Relaxed crystal structures

Ba3Zn2Ga (C2/c), relaxed in r2SCAN:
{"group": "C2/c", "cell": {"a": 10.737, "b": 11.043, "c": 7.104, "beta": 100.85}, "sites": [["Ba", "4e", 0, 0.0997, 0.25], ["Ba", "8f", 0.1686, 0.4016, 0.0858], ["Zn", "8f", 0.1659, 0.2882, 0.5822], ["Ga", "4e", 0, 0.7912, 0.25]]}

Sr3Zn2Ga (C2/c), relaxed in r2SCAN:
{"group": "C2/c", "cell": {"a": 10.346, "b": 11.61, "c": 6.557, "beta": 108.36}, "sites": [["Sr", "4e", 0, 0.1035, 0.25], ["Sr", "8f", 0.1682, 0.3916, 0.0816], ["Zn", "8f", 0.162, 0.3006, 0.5799], ["Ga", "4e", 0, 0.8097, 0.25]]}

Ba3Zn2Al (C2/c), relaxed in r2SCAN:
{"group": "C2/c", "cell": {"a": 10.868, "b": 11.055, "c": 7.201, "beta": 100.61}, "sites": [["Ba", "4e", 0, 0.1031, 0.25], ["Ba", "8f", 0.1708, 0.4044, 0.0931], ["Zn", "8f", 0.1677, 0.288, 0.5806], ["Al", "4e", 0, 0.7842, 0.25]]}

Ra3Zn2Ga (C2/c), relaxed in r2SCAN:
{"group": "C2/c", "cell": {"a": 10.907, "b": 11.482, "c": 7.245, "beta": 100.21}, "sites": [["Ra", "4e", 0, 0.0993, 0.25], ["Ra", "8f", 0.1684, 0.4009, 0.087], ["Zn", "8f", 0.1657, 0.2872, 0.5819], ["Ga", "4e", 0, 0.7902, 0.25]]}

Ba3CuGa2 (C2/c), relaxed in r2SCAN:
{"group": "C2/c", "cell": {"a": 10.624, "b": 10.839, "c": 7.072, "beta": 100.94}, "sites": [["Ba", "4e", 0, 0.0911, 0.25], ["Ba", "8f", 0.1619, 0.3982, 0.0723], ["Cu", "4e", 0, 0.7862, 0.25], ["Ga", "8f", 0.1651, 0.2865, 0.5873]]}

Sr3CuGa2 (C2/c), relaxed in r2SCAN:
{"group": "C2/c", "cell": {"a": 10.256, "b": 10.962, "c": 6.66, "beta": 105.43}, "sites": [["Sr", "4e", 0, 0.1036, 0.25], ["Sr", "8f", 0.1625, 0.3934, 0.0751], ["Cu", "4e", 0, 0.7933, 0.25], ["Ga", "8f", 0.1672, 0.3001, 0.5885]]}

Ca3Zn2Ga (C2/c), relaxed in r2SCAN:
{"group": "C2/c", "cell": {"a": 9.862, "b": 11.259, "c": 6.082, "beta": 112.67}, "sites": [["Ca", "4e", 0, 0.1021, 0.25], ["Ca", "8f", 0.1681, 0.3933, 0.0828], ["Zn", "8f", 0.1634, 0.3081, 0.5809], ["Ga", "4e", 0, 0.8166, 0.25]]}

Ba3CuGa2 (C2/c), relaxed in PBEsol:
{"group": "C2/c", "cell": {"a": 10.442, "b": 10.706, "c": 6.92, "beta": 101.57}, "sites": [["Ba", "4e", 0, 0.0903, 0.25], ["Ba", "8f", 0.162, 0.3983, 0.0709], ["Cu", "4e", 0, 0.7899, 0.25], ["Ga", "8f", 0.1646, 0.2885, 0.5863]]}

Ba3Zn2Ga (C2/c), relaxed in PBEsol:
{"group": "C2/c", "cell": {"a": 10.536, "b": 10.93, "c": 6.94, "beta": 101.64}, "sites": [["Ba", "4e", 0, 0.0988, 0.25], ["Ba", "8f", 0.169, 0.4009, 0.0884], ["Zn", "8f", 0.1657, 0.2922, 0.5812], ["Ga", "4e", 0, 0.793, 0.25]]}
